Relaxed surfaces of Pb2Ca5O8 (Immm)

Miller indices refer to the conventional cell with roughly a = 6.8 Å, b = 6.8 Å, c = 9.7 Å. A slab's termination, or an adsorbate's site, needn't be the most stable one. Unless it was free, the lattice is the bulk crystal's, which may come from another functional.

A (011) slab (20 Ca, 32 O and 8 Pb atoms), relaxed in r2SCAN:
60
Lattice="6.8135 0 0 0 11.9509 0 0 0 26.3276" pbc="T T F"
Pb 3.337 4.028 7.684
Ca 5.088 7.258 7.846
Ca 5.222 1.085 7.925
O 4.885 5.175 8.834
O 3.595 2.247 8.975
O 1.962 4.926 9.071
O 6.611 7.959 9.075
O 5.133 11.251 9.111
O 6.704 1.985 9.192
O 3.507 7.918 9.151
O 1.625 11.116 9.228
Ca 1.618 8.998 10.016
Ca 0.045 6.018 10.238
Pb 0.047 0.018 10.298
Ca 3.347 0.071 10.372
Ca 1.67 2.983 10.371
Pb 3.395 6.089 10.367
Ca 5.147 9.125 10.411
Ca 5.127 3.079 10.536
O 5.051 6.828 11.513
O 1.753 6.888 11.46
O 1.573 1.001 11.637
O 5.274 0.973 11.609
O 3.427 4.277 11.637
O 0.032 4.167 11.678
O 6.786 10.24 11.651
O 3.434 10.169 11.755
Ca 1.73 5.053 13.137
Pb 3.392 8.182 13.133
Ca 1.678 11.012 13.129
Pb 6.798 2.008 13.195
Ca 5.137 5.137 13.19
Ca 5.085 11.128 13.199
O 0.027 0.021 14.572
O 3.438 6.023 14.649
O 0.02 5.913 14.69
O 1.867 9.217 14.719
O 4.98 9.189 14.691
O 3.38 11.901 14.676
O 1.644 3.362 14.815
O 5.16 3.302 14.868
Ca 1.72 7.111 15.791
Ca 1.74 1.064 15.917
Pb 6.802 4.101 15.961
Ca 5.077 7.207 15.957
Ca 6.754 10.119 15.956
Pb 3.454 10.172 16.03
Ca 3.452 4.172 16.09
Ca 5.025 1.192 16.311
O 3.297 8.205 17.135
O 5.032 11.025 17.099
O 0.1 2.271 17.176
O 1.727 10.89 17.217
O 3.204 2.231 17.253
O 5.369 5.264 17.257
O 0.188 7.943 17.353
O 1.478 5.014 17.494
Ca 1.815 9.105 18.403
Ca 1.682 2.932 18.481
Pb 6.743 6.162 18.644

A (013) slab (40 Ca, 64 O and 16 Pb atoms), relaxed in r2SCAN with the first 46 atoms held:
120
Lattice="11.9961 0 0 3.8699 13.066 0 0 0 26.7687" pbc="T T F"
O 3.205 0.711 11.276
O 4.236 4.191 11.276
O 5.14 7.244 11.276
O 6.171 10.724 11.276
Ca 5.037 2.061 11.916
Ca 11.035 2.061 11.916
Pb 6.004 5.328 11.916
Ca 12.002 5.328 11.916
Ca 6.972 8.594 11.916
Ca 12.97 8.594 11.916
Pb 7.939 11.861 11.916
Ca 13.937 11.861 11.916
O 6.868 3.412 12.556
O 7.772 6.464 12.556
O 8.803 9.945 12.556
O 9.707 12.997 12.556
O 1.962 6.525 12.734
O 3.897 13.058 12.734
O 12.942 3.273 12.843
O 14.877 9.806 12.843
Ca 2.058 1.167 13.384
Ca 3.026 4.433 13.384
Pb 9.024 4.433 13.384
Ca 3.993 7.7 13.384
Ca 4.961 10.966 13.384
Pb 10.959 10.966 13.384
O 5.105 5.594 13.926
O 7.04 12.127 13.926
O 4.089 2.342 14.035
O 6.024 8.875 14.035
O 10.275 2.403 14.213
O 11.179 5.455 14.213
O 12.21 8.936 14.213
O 13.114 11.988 14.213
Ca 5.078 0.273 14.853
Ca 11.076 0.273 14.853
Ca 6.045 3.539 14.853
Pb 12.043 3.539 14.853
Ca 7.013 6.806 14.853
Ca 13.011 6.806 14.853
Ca 7.98 10.072 14.853
Pb 13.978 10.072 14.853
O 0.911 1.623 15.493
O 1.815 4.675 15.493
O 2.846 8.156 15.493
O 3.75 11.208 15.493
Pb 7.156 1.429 7.607
Ca 4.486 10.946 7.649
Ca 2.51 4.448 7.702
O 3.603 2.679 8.091
O 5.533 9.215 8.066
O 8.992 2.398 8.363
O 4.179 5.737 8.359
O 6.141 12.227 8.386
O 12.04 12.691 8.382
O 10.152 5.927 8.458
O 11.014 9.091 8.459
Ca 3.887 0.694 8.93
Ca 10.899 3.887 8.905
Ca 12.781 10.344 8.89
Pb 11.746 7.175 8.953
Ca 5.92 7.256 8.952
Ca 7.217 10.261 9.02
O 14.746 11.698 8.958
Pb 10.012 0.58 9.056
Ca 5.139 3.869 9.144
O 12.877 5.216 9.096
O 11.651 1.759 9.558
O 13.544 8.257 9.568
O 6.195 1.72 9.672
O 7.948 8.29 9.906
O 7.009 4.996 9.952
O 8.931 11.624 9.95
Pb 2.979 6.416 10.244
Pb 5.036 12.731 10.334
Ca 8.929 6.284 10.372
Ca 8.063 2.964 10.546
Ca 9.924 9.393 10.458
Ca 10.901 12.718 10.511
O 9.181 0.77 11.037
O 11.081 7.322 11.043
O 10.105 4.069 11.077
O 12.067 10.708 11.071
O 6.888 1.449 15.739
O 7.919 4.714 15.696
O 8.879 7.974 15.724
O 9.878 11.359 15.703
Ca 9.013 2.672 16.215
Ca 10.994 9.086 16.345
Ca 11.965 12.392 16.261
Ca 10.101 5.943 16.382
Pb 3.019 2.857 16.478
Pb 5.089 9.206 16.5
O 11.022 3.81 16.806
O 13.017 10.412 16.835
O 12.032 7.07 16.873
O 9.906 0.629 17.084
O 5.37 3.622 17.231
O 7.293 10.082 17.185
Ca 11.92 1.831 17.631
O 6.215 7.17 17.643
Pb 6.1 1.729 17.726
Ca 13.811 8.327 17.685
Pb 8.231 8.216 17.81
Ca 15.204 11.503 17.809
O 4.314 0.58 17.86
Ca 7.161 4.992 17.866
Ca 13.098 5.159 17.867
Ca 9.073 11.434 17.878
O 8.894 6.303 18.31
O 9.875 9.428 18.32
O 7.942 2.698 18.411
O 1.758 2.897 18.385
O 3.738 9.377 18.419
O 10.993 12.987 18.386
O 0.597 0.018 18.682
O 2.583 6.508 18.683
Ca 2.442 0.913 19.115
Ca 4.429 7.393 19.077
Pb 8.957 0.872 19.158
